Relaxed crystal structures

RbNiCl3 (P63/mmc), relaxed in PBE:
{"group": "P6_3/mmc", "cell": {"a": 7.108, "c": 5.941}, "sites": [["Rb", "2c", "1/3", "2/3", 0.25], ["Ni", "2a", 0, 0, 0], ["Cl", "6h", 0.8456, 0.6912, 0.25]]}

RbVI3 (P63/mmc), relaxed in PBE:
{"group": "P6_3/mmc", "cell": {"a": 8.195, "c": 6.742}, "sites": [["Rb", "2c", "1/3", "2/3", 0.25], ["V", "2a", 0, 0, 0], ["I", "6h", 0.8391, 0.6782, 0.25]]}

RbNbCl3 (P63/mmc), relaxed in PBE:
{"group": "P6_3/mmc", "cell": {"a": 7.599, "c": 5.5}, "sites": [["Rb", "2c", "1/3", "2/3", 0.25], ["Nb", "2a", 0, 0, 0], ["Cl", "6h", 0.833, 0.666, 0.25]]}
